Relaxed structures from a DFT study of RuF3 adsorbed on Al-terminated RuAl(100)

They can include metastable forms and reference structures, such as a clean host or a free molecule. Learned potentials proposed many of the starting structures, and made any amorphous part.

A slab (Al48F3Ru37), relaxed in rev-vdW-DF2 with the first 48 atoms held:
88
Lattice="10.7907 0 0 -4.1503 9.9606 0 0 0 25" pbc="T T F"
Al 0 0 6
Al 4.15 0.83 6
Al 8.3 1.66 6
Al 1.66 2.49 6
Al 5.81 3.32 6
Al -0.83 4.15 6
Al 3.32 4.98 6
Al 7.471 5.81 6
Al 0.83 6.64 6
Al 4.98 7.471 6
Al -1.66 8.3 6
Al 2.49 9.131 6
Ru 2.075 0.415 7.496
Ru 6.225 1.245 7.496
Ru -0.415 2.075 7.496
Ru 3.735 2.905 7.496
Ru 7.886 3.735 7.496
Ru 1.245 4.565 7.496
Ru 5.395 5.395 7.496
Ru -1.245 6.225 7.496
Ru 2.905 7.056 7.496
Ru 7.055 7.886 7.496
Ru 0.415 8.716 7.496
Ru 4.565 9.546 7.496
Al 0 0 8.993
Al 4.15 0.83 8.993
Al 8.3 1.66 8.993
Al 1.66 2.49 8.993
Al 5.81 3.32 8.993
Al -0.83 4.15 8.993
Al 3.32 4.98 8.993
Al 7.471 5.81 8.993
Al 0.83 6.64 8.993
Al 4.98 7.471 8.993
Al -1.66 8.3 8.993
Al 2.49 9.131 8.993
Ru 2.075 0.415 10.489
Ru 6.225 1.245 10.489
Ru -0.415 2.075 10.489
Ru 3.735 2.905 10.489
Ru 7.886 3.735 10.489
Ru 1.245 4.565 10.489
Ru 5.395 5.395 10.489
Ru -1.245 6.225 10.489
Ru 2.905 7.056 10.489
Ru 7.055 7.886 10.489
Ru 0.415 8.716 10.489
Ru 4.565 9.546 10.489
Al 0 -0.001 11.97
Al 4.154 0.826 11.984
Al 8.307 1.658 11.974
Al 1.66 2.494 11.979
Al 5.81 3.317 11.979
Al -0.836 4.153 11.974
Al 3.316 4.984 11.984
Al 7.47 5.811 11.97
Al 0.833 6.663 11.989
Al 4.972 7.468 11.976
Al -1.652 8.302 11.976
Al 2.488 9.108 11.989
Ru 3.735 2.905 13.448
Ru 2.084 0.429 13.509
Ru 6.222 1.246 13.515
Ru -0.397 2.079 13.527
Ru 7.868 3.732 13.527
Ru 1.249 4.565 13.515
Ru 5.386 5.381 13.509
Ru -1.249 6.237 13.532
Ru 7.055 7.885 13.524
Ru 4.569 9.534 13.532
Ru 2.911 7.013 13.58
Ru 0.409 8.758 13.58
Al 0.017 0.009 14.788
Al 8.305 1.662 14.783
Al -0.834 4.148 14.783
Al 7.454 5.801 14.788
Al 0.827 6.635 14.807
Al 4.989 7.44 14.807
Al -1.669 8.331 14.807
Al 2.494 9.136 14.807
Al 1.675 2.496 14.931
Al 5.796 3.313 14.931
Al 4.125 0.959 14.972
Al 3.346 4.851 14.972
Ru 3.735 2.905 16.535
F 1.657 2.481 16.706
F 5.813 3.329 16.706
F 3.736 2.903 18.437

A slab (Al48F3Ru37), relaxed in rev-vdW-DF2 with the first 48 atoms held:
88
Lattice="10.7907 0 0 -4.1503 9.9606 0 0 0 25" pbc="T T F"
Al 0 0 6
Al 4.15 0.83 6
Al 8.3 1.66 6
Al 1.66 2.49 6
Al 5.81 3.32 6
Al -0.83 4.15 6
Al 3.32 4.98 6
Al 7.471 5.81 6
Al 0.83 6.64 6
Al 4.98 7.471 6
Al -1.66 8.3 6
Al 2.49 9.131 6
Ru 2.075 0.415 7.496
Ru 6.225 1.245 7.496
Ru -0.415 2.075 7.496
Ru 3.735 2.905 7.496
Ru 7.886 3.735 7.496
Ru 1.245 4.565 7.496
Ru 5.395 5.395 7.496
Ru -1.245 6.225 7.496
Ru 2.905 7.056 7.496
Ru 7.055 7.886 7.496
Ru 0.415 8.716 7.496
Ru 4.565 9.546 7.496
Al 0 0 8.993
Al 4.15 0.83 8.993
Al 8.3 1.66 8.993
Al 1.66 2.49 8.993
Al 5.81 3.32 8.993
Al -0.83 4.15 8.993
Al 3.32 4.98 8.993
Al 7.471 5.81 8.993
Al 0.83 6.64 8.993
Al 4.98 7.471 8.993
Al -1.66 8.3 8.993
Al 2.49 9.131 8.993
Ru 2.075 0.415 10.489
Ru 6.225 1.245 10.489
Ru -0.415 2.075 10.489
Ru 3.735 2.905 10.489
Ru 7.886 3.735 10.489
Ru 1.245 4.565 10.489
Ru 5.395 5.395 10.489
Ru -1.245 6.225 10.489
Ru 2.905 7.056 10.489
Ru 7.055 7.886 10.489
Ru 0.415 8.716 10.489
Ru 4.565 9.546 10.489
Al 0.001 0.009 11.971
Al 4.152 0.825 11.968
Al 8.306 1.662 11.968
Al 1.654 2.508 11.989
Al 5.82 3.329 11.974
Al -0.809 4.156 11.992
Al 3.301 4.973 11.997
Al 7.461 5.81 11.975
Al 0.826 6.618 11.988
Al 4.982 7.465 11.968
Al -1.66 8.298 11.974
Al 2.49 9.13 11.964
Ru 2.075 0.426 13.521
Ru 6.234 1.245 13.52
Ru -0.407 2.106 13.539
Ru 3.732 2.909 13.508
Ru 7.915 3.743 13.515
Ru 5.371 5.391 13.549
Ru -1.238 6.204 13.541
Ru 2.895 7.041 13.501
Ru 7.047 7.889 13.523
Ru 0.421 8.701 13.518
Ru 4.565 9.546 13.512
Ru 1.231 4.561 13.554
Al -0.004 0.023 14.78
Al 4.153 0.826 14.775
Al 8.319 1.671 14.787
Al 5.825 3.322 14.781
Al 7.472 5.806 14.787
Al 4.958 7.471 14.791
Al -1.659 8.294 14.776
Al 2.494 9.115 14.778
Al 1.671 2.467 14.928
Al 0.827 6.661 14.925
Al 3.313 4.976 14.992
Al -0.818 4.154 15.087
Ru 1.462 4.602 16.469
F 1.763 2.53 16.709
F 0.966 6.638 16.703
F -1.224 4.079 16.771
